Relaxed structures: amorphous Ta0.7Sc0.3O1.6N0.4 on 4H-SiC

The learned potential PET-MAD made the insulator by melting and quenching. DFT then relaxed each cell, the stacks only partly.

A periodic stack with two interfaces, and hydrogen caps where the channel is cut (C120H24N14O57Sc9Si120Ta21), relaxed in r2SCAN:
365
Lattice="9.2284 5.328 0 -9.2284 5.328 0 0 0 43.4106" pbc="T T T"
Si -4.601 2.666 0.018
Si -1.563 2.659 0.033
Si 1.526 2.651 0.043
Si -3.068 5.325 0.046
Si 3.097 5.293 0.013
Si -4.605 7.989 0.003
Si 0.01 5.317 0.051
C -0.014 1.764 0.593
C -4.61 4.441 0.641
C -1.536 4.433 0.645
C 1.543 4.427 0.637
C 4.637 4.433 0.624
C -7.689 4.458 0.56
C -6.155 7.099 0.626
C -3.067 7.099 0.618
C 0.028 7.093 0.633
C 3.091 7.083 0.593
C 6.147 7.09 0.648
C -1.529 9.726 0.581
Si -0.002 1.77 2.506
Si -7.692 4.447 2.482
Si -4.615 4.441 2.521
Si -1.54 4.438 2.528
Si 1.539 4.439 2.525
Si 4.622 4.439 2.513
Si -6.153 7.099 2.514
Si -3.074 7.106 2.511
Si 0.006 7.105 2.512
Si 3.08 7.097 2.501
Si 6.148 7.1 2.522
Si -1.534 9.755 2.49
C -1.538 0.888 3.142
C 1.538 0.888 3.142
C -6.152 3.552 3.142
C -3.076 3.552 3.142
C 0 3.552 3.142
C 3.076 3.552 3.142
C 6.152 3.552 3.142
C -4.614 6.216 3.142
C -1.538 6.216 3.142
C 1.538 6.216 3.142
C 4.614 6.216 3.142
C 0 8.88 3.142
Si -1.538 0.888 5.036
Si 1.538 0.888 5.036
Si -6.152 3.552 5.036
Si -3.076 3.552 5.036
Si 0 3.552 5.036
Si 3.076 3.552 5.036
Si 6.152 3.552 5.036
Si -4.614 6.216 5.036
Si -1.538 6.216 5.036
Si 1.538 6.216 5.036
Si 4.614 6.216 5.036
Si 0 8.88 5.036
C -3.076 1.776 5.666
C 0 1.776 5.666
C 3.076 1.776 5.666
C -7.69 4.44 5.666
C -4.614 4.44 5.666
C -1.538 4.44 5.666
C 1.538 4.44 5.666
C 4.614 4.44 5.666
C 7.69 4.44 5.666
C -3.076 7.104 5.666
C 0 7.104 5.666
C 3.076 7.104 5.666
Si -3.076 1.776 7.554
Si 0 1.776 7.554
Si 3.076 1.776 7.554
Si -7.69 4.44 7.554
Si -4.614 4.44 7.554
Si -1.538 4.44 7.554
Si 1.538 4.44 7.554
Si 4.614 4.44 7.554
Si 7.69 4.44 7.554
Si -3.076 7.104 7.554
Si 0 7.104 7.554
Si 3.076 7.104 7.554
C 0 0 8.178
C -4.614 2.664 8.178
C -1.538 2.664 8.178
C 1.538 2.664 8.178
C 4.614 2.664 8.178
C -6.152 5.328 8.178
C -3.076 5.328 8.178
C 0 5.328 8.178
C 3.076 5.328 8.178
C 6.152 5.328 8.178
C -1.538 7.992 8.178
C 1.538 7.992 8.178
Si 0 0 10.071
Si -4.614 2.664 10.071
Si -1.538 2.664 10.071
Si 1.538 2.664 10.071
Si 4.614 2.664 10.071
Si -6.152 5.328 10.071
Si -3.076 5.328 10.071
Si 0 5.328 10.071
Si 3.076 5.328 10.071
Si 6.152 5.328 10.071
Si -1.538 7.992 10.071
Si 1.538 7.992 10.071
C -3.076 1.776 10.702
C 0 1.776 10.702
C 3.076 1.776 10.702
C -7.69 4.44 10.702
C -4.614 4.44 10.702
C -1.538 4.44 10.702
C 1.538 4.44 10.702
C 4.614 4.44 10.702
C 7.69 4.44 10.702
C -3.076 7.104 10.702
C 0 7.104 10.702
C 3.076 7.104 10.702
H -3.076 1.776 11.772
H 0 1.776 11.772
H 3.076 1.776 11.772
H -7.69 4.44 11.772
H -4.614 4.44 11.772
H -1.538 4.44 11.772
H 1.538 4.44 11.772
H 4.614 4.44 11.772
H 7.69 4.44 11.772
H -3.076 7.104 11.772
H 0 7.104 11.772
H 3.076 7.104 11.772
H -3.076 1.776 15.632
H 0 1.776 15.632
H 3.076 1.776 15.632
H -7.69 4.44 15.632
H -4.614 4.44 15.632
H -1.538 4.44 15.632
H 1.538 4.44 15.632
H 4.614 4.44 15.632
H 7.69 4.44 15.632
H -3.076 7.104 15.632
H 0 7.104 15.632
H 3.076 7.104 15.632
C -3.076 1.776 16.702
C 0 1.776 16.702
C 3.076 1.776 16.702
C -7.69 4.44 16.702
C -4.614 4.44 16.702
C -1.538 4.44 16.702
C 1.538 4.44 16.702
C 4.614 4.44 16.702
C 7.69 4.44 16.702
C -3.076 7.104 16.702
C 0 7.104 16.702
C 3.076 7.104 16.702
Si 0 0 17.333
Si -4.614 2.664 17.333
Si -1.538 2.664 17.333
Si 1.538 2.664 17.333
Si 4.614 2.664 17.333
Si -6.152 5.328 17.333
Si -3.076 5.328 17.333
Si 0 5.328 17.333
Si 3.076 5.328 17.333
Si 6.152 5.328 17.333
Si -1.538 7.992 17.333
Si 1.538 7.992 17.333
C 0 0 19.227
C -4.614 2.664 19.227
C -1.538 2.664 19.227
C 1.538 2.664 19.227
C 4.614 2.664 19.227
C -6.152 5.328 19.227
C -3.076 5.328 19.227
C 0 5.328 19.227
C 3.076 5.328 19.227
C 6.152 5.328 19.227
C -1.538 7.992 19.227
C 1.538 7.992 19.227
Si -3.076 1.776 19.85
Si 0 1.776 19.85
Si 3.076 1.776 19.85
Si -7.69 4.44 19.85
Si -4.614 4.44 19.85
Si -1.538 4.44 19.85
Si 1.538 4.44 19.85
Si 4.614 4.44 19.85
Si 7.69 4.44 19.85
Si -3.076 7.104 19.85
Si 0 7.104 19.85
Si 3.076 7.104 19.85
C -3.076 1.776 21.738
C 0 1.776 21.738
C 3.076 1.776 21.738
C -7.69 4.44 21.738
C -4.614 4.44 21.738
C -1.538 4.44 21.738
C 1.538 4.44 21.738
C 4.614 4.44 21.738
C 7.69 4.44 21.738
C -3.076 7.104 21.738
C 0 7.104 21.738
C 3.076 7.104 21.738
Si -1.538 0.888 22.369
Si 1.538 0.888 22.369
Si -6.152 3.552 22.369
Si -3.076 3.552 22.369
Si 0 3.552 22.369
Si 3.076 3.552 22.369
Si 6.152 3.552 22.369
Si -4.614 6.216 22.369
Si -1.538 6.216 22.369
Si 1.538 6.216 22.369
Si 4.614 6.216 22.369
Si 0 8.88 22.369
C -1.538 0.888 24.262
C 1.538 0.888 24.262
C -6.152 3.552 24.262
C -3.076 3.552 24.262
C 0 3.552 24.262
C 3.076 3.552 24.262
C 6.152 3.552 24.262
C -4.614 6.216 24.262
C -1.538 6.216 24.262
C 1.538 6.216 24.262
C 4.614 6.216 24.262
C 0 8.88 24.262
Si -3.078 1.778 24.891
Si -0.002 1.773 24.899
Si 3.073 1.776 24.889
Si -4.621 4.444 24.885
Si -1.541 4.435 24.913
Si 1.532 4.442 24.894
Si 4.618 4.438 24.886
Si -3.077 7.111 24.89
Si 0.01 7.103 24.908
Si 3.077 7.105 24.887
Si -1.536 9.767 24.893
Si 1.535 9.765 24.906
C -3.087 1.783 26.788
C -0.01 1.772 26.794
C 3.062 1.784 26.779
C -1.561 4.428 26.846
C 1.517 4.446 26.784
C 4.618 4.443 26.765
C 7.687 4.444 26.78
C -4.633 4.459 26.773
C -3.077 7.126 26.767
C 0.022 7.107 26.806
C 3.093 7.11 26.752
C 1.529 9.766 26.813
Si -4.624 2.679 27.383
Si 1.523 2.67 27.383
Si 4.61 2.679 27.418
Si -6.174 5.341 27.383
Si -0.015 5.338 27.419
Si 3.081 5.344 27.389
Si 6.142 5.328 27.352
Si -3.108 5.365 27.383
Si -1.533 7.995 27.412
Si -0.015 10.645 27.447
Si -1.556 2.625 27.451
Si 1.595 7.981 27.472
O -4.672 2.777 29.017
O 6.254 5.388 29.017
O -3.27 5.516 29.008
O -1.446 7.968 29.027
O -1.512 2.468 29.113
N 4.462 2.611 29.135
O 1.505 2.676 29.074
N 3.102 5.218 29.064
O -0.085 5.343 29.099
O -6.219 5.368 29.089
N -0.033 0.059 29.194
N 1.762 7.942 29.187
Sc 0.026 7.255 30.047
Ta 3.12 3.762 30.123
Sc -0.226 3.66 30.24
Ta 7.528 5.815 30.299
Ta -4.4 6.327 30.315
Ta -7.742 5.938 30.429
Ta 3.276 8.501 30.394
O -6.223 7.021 31.204
O -0.098 1.542 31.332
O 1.43 3.98 31.311
N -7.418 4.36 31.321
N -4.476 4.537 31.301
O 7.35 4.271 31.435
O 3.524 7.165 31.622
N -3.131 6.816 31.701
O -1.503 4.008 31.828
O 4.026 4.23 31.777
O 6.571 6.766 31.765
O -0.242 7.606 32.022
Ta -3.164 4.991 32.635
Sc 4.753 5.899 32.623
Ta -2.028 8.18 32.782
Sc 2.374 3.367 32.955
Ta -1.182 2.396 33.075
Sc 1.024 8.939 33.104
N 0.563 2.486 33.902
O 5.91 3.854 33.869
O -1.974 6.327 33.901
O 2.704 4.994 34.032
O -4.542 5.232 33.991
O -7.372 5.328 34.004
O -0.739 8.975 34.109
N -2.351 3.643 34.199
O -1.847 1.071 34.267
N 2.483 8.083 34.303
O 3.2 2.508 34.812
N 4.702 6.338 34.772
Ta -5.822 4.334 35.039
Ta 1.651 1.519 35.281
O 0.435 5.766 35.275
Ta 2.298 6.44 35.291
Sc 4.384 4.177 35.383
Ta -3.22 2.204 35.45
Sc 7.491 4.678 35.534
Ta -1.371 5.291 35.458
O -4.47 3.449 36.123
O 0.009 0.508 36.248
N -6.7 5.245 36.483
O 5.886 3.816 36.603
O -1.319 3.676 36.667
O -2.051 6.387 36.711
O 3.026 5.37 36.811
O 6.904 6.552 36.833
O 1.171 2.598 36.859
N 1.755 7.601 36.973
O -0.713 8.935 37.032
Ta 1.153 9.398 37.343
Ta -0.564 2.048 37.378
Sc -2.292 8.123 37.911
Ta 2.072 6.212 38.415
O -0.433 1.475 39.133
O 1.521 9.561 39.11
O 2.208 4.445 39.249
O 0.23 6.53 39.221
O 7.323 4.288 39.39
O 3.201 7.14 39.422
O -5.774 7.302 39.45
O -2.946 1.772 39.621
O -2.851 6.86 39.573
O -4.507 4.469 39.74
O -1.671 4.452 39.747
Ta 7.584 5.74 40.405
Ta -3.057 3.37 40.509
Ta -1.111 6.151 40.489
Ta -4.534 6.37 40.455
Sc 2.852 8.876 40.51
Ta 2.879 3.462 40.723
O -5.956 5.348 41.715
O 8.998 5.388 41.695
O -1.412 7.642 41.738
N -4.73 7.912 41.69
O -1.734 2.655 41.806
O 1.551 2.704 41.772
O -4.548 2.816 41.784
O 3.106 5.027 41.792
O -3.036 5.333 41.781
O -0.06 5.3 41.817
O 6.259 5.371 41.77
O 1.645 8.045 41.772
Si 9.201 5.317 43.335
Si -6.127 5.336 43.378
Si 6.168 5.319 43.402
Si -1.506 7.93 43.361
Si 1.555 7.988 43.376

A periodic stack with two interfaces, and hydrogen caps where the channel is cut (C120H24N14O57Sc9Si120Ta21), relaxed in r2SCAN:
365
Lattice="9.2284 5.328 0 -9.2284 5.328 0 0 0 45.2805" pbc="T T T"
Si 4.624 2.695 0.049
Si 6.184 5.33 0.01
Si 1.612 7.992 0.007
Si -6.111 5.349 0.105
Si -3.086 5.345 0.081
Si 4.627 7.905 0.189
C 1.528 4.431 0.54
C 0.023 7.097 0.485
C -0.005 1.774 0.605
C -7.66 4.439 0.646
C -1.525 4.444 0.585
C -3.064 7.127 0.632
C -1.495 9.767 0.555
C 3.087 1.796 0.658
C -4.601 4.402 0.675
C 4.648 4.45 0.652
C 3.074 7.044 0.688
C 6.186 7.081 0.698
Si -0.005 1.775 2.5
Si 3.075 1.781 2.533
Si -7.689 4.439 2.522
Si -1.528 4.44 2.492
Si 1.53 4.441 2.474
Si 4.621 4.443 2.525
Si -3.07 7.114 2.513
Si 0.002 7.098 2.453
Si 3.07 7.085 2.545
Si -1.529 9.766 2.48
Si -3.064 1.769 2.552
Si -4.613 4.433 2.551
C -1.538 0.888 3.142
C 1.538 0.888 3.142
C -6.152 3.552 3.142
C -3.076 3.552 3.142
C 0 3.552 3.142
C 3.076 3.552 3.142
C 6.152 3.552 3.142
C -4.614 6.216 3.142
C -1.538 6.216 3.142
C 1.538 6.216 3.142
C 4.614 6.216 3.142
C 0 8.88 3.142
Si -1.538 0.888 5.036
Si 1.538 0.888 5.036
Si -6.152 3.552 5.036
Si -3.076 3.552 5.036
Si 0 3.552 5.036
Si 3.076 3.552 5.036
Si 6.152 3.552 5.036
Si -4.614 6.216 5.036
Si -1.538 6.216 5.036
Si 1.538 6.216 5.036
Si 4.614 6.216 5.036
Si 0 8.88 5.036
C -3.076 1.776 5.666
C 0 1.776 5.666
C 3.076 1.776 5.666
C -7.69 4.44 5.666
C -4.614 4.44 5.666
C -1.538 4.44 5.666
C 1.538 4.44 5.666
C 4.614 4.44 5.666
C 7.69 4.44 5.666
C -3.076 7.104 5.666
C 0 7.104 5.666
C 3.076 7.104 5.666
Si -3.076 1.776 7.554
Si 0 1.776 7.554
Si 3.076 1.776 7.554
Si -7.69 4.44 7.554
Si -4.614 4.44 7.554
Si -1.538 4.44 7.554
Si 1.538 4.44 7.554
Si 4.614 4.44 7.554
Si 7.69 4.44 7.554
Si -3.076 7.104 7.554
Si 0 7.104 7.554
Si 3.076 7.104 7.554
C 0 0 8.178
C -4.614 2.664 8.178
C -1.538 2.664 8.178
C 1.538 2.664 8.178
C 4.614 2.664 8.178
C -6.152 5.328 8.178
C -3.076 5.328 8.178
C 0 5.328 8.178
C 3.076 5.328 8.178
C 6.152 5.328 8.178
C -1.538 7.992 8.178
C 1.538 7.992 8.178
Si 0 0 10.071
Si -4.614 2.664 10.071
Si -1.538 2.664 10.071
Si 1.538 2.664 10.071
Si 4.614 2.664 10.071
Si -6.152 5.328 10.071
Si -3.076 5.328 10.071
Si 0 5.328 10.071
Si 3.076 5.328 10.071
Si 6.152 5.328 10.071
Si -1.538 7.992 10.071
Si 1.538 7.992 10.071
C -3.076 1.776 10.702
C 0 1.776 10.702
C 3.076 1.776 10.702
C -7.69 4.44 10.702
C -4.614 4.44 10.702
C -1.538 4.44 10.702
C 1.538 4.44 10.702
C 4.614 4.44 10.702
C 7.69 4.44 10.702
C -3.076 7.104 10.702
C 0 7.104 10.702
C 3.076 7.104 10.702
H -3.076 1.776 11.772
H 0 1.776 11.772
H 3.076 1.776 11.772
H -7.69 4.44 11.772
H -4.614 4.44 11.772
H -1.538 4.44 11.772
H 1.538 4.44 11.772
H 4.614 4.44 11.772
H 7.69 4.44 11.772
H -3.076 7.104 11.772
H 0 7.104 11.772
H 3.076 7.104 11.772
H -3.076 1.776 15.632
H 0 1.776 15.632
H 3.076 1.776 15.632
H -7.69 4.44 15.632
H -4.614 4.44 15.632
H -1.538 4.44 15.632
H 1.538 4.44 15.632
H 4.614 4.44 15.632
H 7.69 4.44 15.632
H -3.076 7.104 15.632
H 0 7.104 15.632
H 3.076 7.104 15.632
C -3.076 1.776 16.702
C 0 1.776 16.702
C 3.076 1.776 16.702
C -7.69 4.44 16.702
C -4.614 4.44 16.702
C -1.538 4.44 16.702
C 1.538 4.44 16.702
C 4.614 4.44 16.702
C 7.69 4.44 16.702
C -3.076 7.104 16.702
C 0 7.104 16.702
C 3.076 7.104 16.702
Si 0 0 17.333
Si -4.614 2.664 17.333
Si -1.538 2.664 17.333
Si 1.538 2.664 17.333
Si 4.614 2.664 17.333
Si -6.152 5.328 17.333
Si -3.076 5.328 17.333
Si 0 5.328 17.333
Si 3.076 5.328 17.333
Si 6.152 5.328 17.333
Si -1.538 7.992 17.333
Si 1.538 7.992 17.333
C 0 0 19.227
C -4.614 2.664 19.227
C -1.538 2.664 19.227
C 1.538 2.664 19.227
C 4.614 2.664 19.227
C -6.152 5.328 19.227
C -3.076 5.328 19.227
C 0 5.328 19.227
C 3.076 5.328 19.227
C 6.152 5.328 19.227
C -1.538 7.992 19.227
C 1.538 7.992 19.227
Si -3.076 1.776 19.85
Si 0 1.776 19.85
Si 3.076 1.776 19.85
Si -7.69 4.44 19.85
Si -4.614 4.44 19.85
Si -1.538 4.44 19.85
Si 1.538 4.44 19.85
Si 4.614 4.44 19.85
Si 7.69 4.44 19.85
Si -3.076 7.104 19.85
Si 0 7.104 19.85
Si 3.076 7.104 19.85
C -3.076 1.776 21.738
C 0 1.776 21.738
C 3.076 1.776 21.738
C -7.69 4.44 21.738
C -4.614 4.44 21.738
C -1.538 4.44 21.738
C 1.538 4.44 21.738
C 4.614 4.44 21.738
C 7.69 4.44 21.738
C -3.076 7.104 21.738
C 0 7.104 21.738
C 3.076 7.104 21.738
Si -1.538 0.888 22.369
Si 1.538 0.888 22.369
Si -6.152 3.552 22.369
Si -3.076 3.552 22.369
Si 0 3.552 22.369
Si 3.076 3.552 22.369
Si 6.152 3.552 22.369
Si -4.614 6.216 22.369
Si -1.538 6.216 22.369
Si 1.538 6.216 22.369
Si 4.614 6.216 22.369
Si 0 8.88 22.369
C -1.538 0.888 24.262
C 1.538 0.888 24.262
C -6.152 3.552 24.262
C -3.076 3.552 24.262
C 0 3.552 24.262
C 3.076 3.552 24.262
C 6.152 3.552 24.262
C -4.614 6.216 24.262
C -1.538 6.216 24.262
C 1.538 6.216 24.262
C 4.614 6.216 24.262
C 0 8.88 24.262
Si -3.075 1.779 24.888
Si 0.005 1.779 24.89
Si 3.075 1.788 24.878
Si -4.617 4.434 24.899
Si -1.544 4.44 24.928
Si 1.537 4.446 24.898
Si 4.609 4.438 24.888
Si 7.686 4.439 24.875
Si -3.076 7.094 24.898
Si -0.003 7.107 24.886
Si 3.063 7.108 24.903
Si 1.533 9.763 24.877
C -3.08 1.787 26.768
C 0.011 1.786 26.767
C 3.068 1.815 26.756
C -4.652 4.426 26.796
C 4.599 4.443 26.788
C 7.671 4.443 26.758
C 1.525 4.474 26.79
C -3.083 7.084 26.785
C -0.026 7.127 26.766
C 3.033 7.122 26.802
C 1.509 9.769 26.759
C -1.558 4.44 26.868
Si 6.141 5.338 27.349
Si 9.209 5.337 27.349
Si -6.2 5.362 27.294
Si -1.525 2.639 27.431
Si 1.53 2.699 27.436
Si -0.019 5.373 27.402
Si 3.071 5.355 27.409
Si -4.606 7.984 27.381
Si -1.561 7.995 27.367
Si 4.592 7.969 27.404
Si -3.134 5.303 27.519
Si 1.481 8.017 27.46
O -6.355 5.558 28.925
O -1.413 2.421 29.045
O 6.134 5.303 29.007
O 9.169 5.314 28.995
O 0.094 5.547 29.05
O 4.601 7.724 29.026
O -4.5 7.894 29.046
O -1.582 8.007 29.038
O 1.545 2.874 29.057
O 3.118 5.397 29.083
O 1.281 8.124 29.098
N -3.43 5.281 29.206
Sc 1.546 4.566 30.054
Ta -4.844 5.986 30.136
Ta -1.202 0.976 30.347
Ta 4.751 6.341 30.369
Ta -3.003 8.645 30.416
Sc -7.695 4.742 30.459
Ta -0.099 7.241 30.582
O 7.493 4.596 31.023
O 4.858 4.537 31.056
O 6.32 6.946 31.166
O 0.347 1.08 31.283
O -5.85 4.889 31.268
O 0.798 5.85 31.452
O -4.287 7.329 31.48
O 0.665 8.64 31.488
N -1.827 7.412 31.558
O 3.437 6.842 31.65
Ta -3.141 7.187 33.166
Ta 2.959 6.984 33.489
O -3.609 5.585 33.829
O 1.438 7.841 33.947
N 5.108 3.206 34.185
O 4.293 8.037 34.203
O -1.685 7.189 34.496
O 3.207 5.475 34.551
Sc -0.272 8.547 34.759
Ta 4.5 4.246 35.549
O 8.237 4.983 35.454
O 5.606 6.093 35.467
Sc -2.695 5.737 35.717
O -2.857 3.744 35.928
Ta -4.213 2.571 36.016
O -7.423 5.748 36.322
O 3.089 3.373 36.56
O -4.399 6.311 36.612
N 0.455 8.126 36.601
O 3.361 8.462 36.72
Ta 7.061 5.505 36.78
N 5.96 3.993 37.022
O -1.448 6.043 37.225
Ta -6.005 6.727 37.324
Ta 1.806 9.428 37.282
O 5.572 7.101 37.765
Ta -0.368 7.208 38.142
N -1.197 0.8 38.377
O -6.246 5.24 38.456
O 0.854 2.831 38.707
Sc 2.409 4.12 38.788
O 3.701 2.458 38.876
N 0.809 8.99 38.942
O 4.336 4.988 38.998
Sc 5.545 3.247 39.085
N 0.839 5.931 39.116
O -1.711 7.959 39.314
Ta -0.556 2.03 39.649
Ta 4.963 6.651 39.6
N 3.45 7.662 39.715
Ta 1.742 8.251 40.33
O -2.517 1.842 40.625
O -0.693 3.936 40.782
Ta 0.639 5.321 40.936
O 0.362 1.113 40.982
N 2.297 4.46 40.962
N 5.497 3.28 41.251
N -6.994 4.432 41.427
O -2.408 6.18 41.431
O 4.679 5.873 41.493
O 0.466 7.245 41.456
Sc -1.673 7.979 41.553
O 3.145 1.992 41.7
O -4.014 3.6 41.907
Ta 3.902 4.08 42.111
Sc -4.203 6.656 42.327
Ta -7.559 6.272 42.404
Sc -1.9 4.534 42.484
Ta 6.044 7.1 42.549
Ta -5.808 3.74 42.773
O -0.171 5.175 43.429
N -1.823 2.617 43.534
O -1.633 8.046 43.534
O 1.538 2.458 43.635
O 3.213 5.107 43.634
O -8.875 5.415 43.611
N -5.97 5.405 43.635
O 6.15 5.487 43.644
O 4.573 2.796 43.685
O -3.201 5.436 43.745
O 2.006 8.122 43.692
O 4.571 7.666 43.824
Si -0.007 5.307 45.09
Si -1.535 8.002 45.148
Si -9.166 5.334 45.234
Si 1.534 2.64 45.266
Si -1.552 2.654 45.254
Si 3.108 5.281 45.262
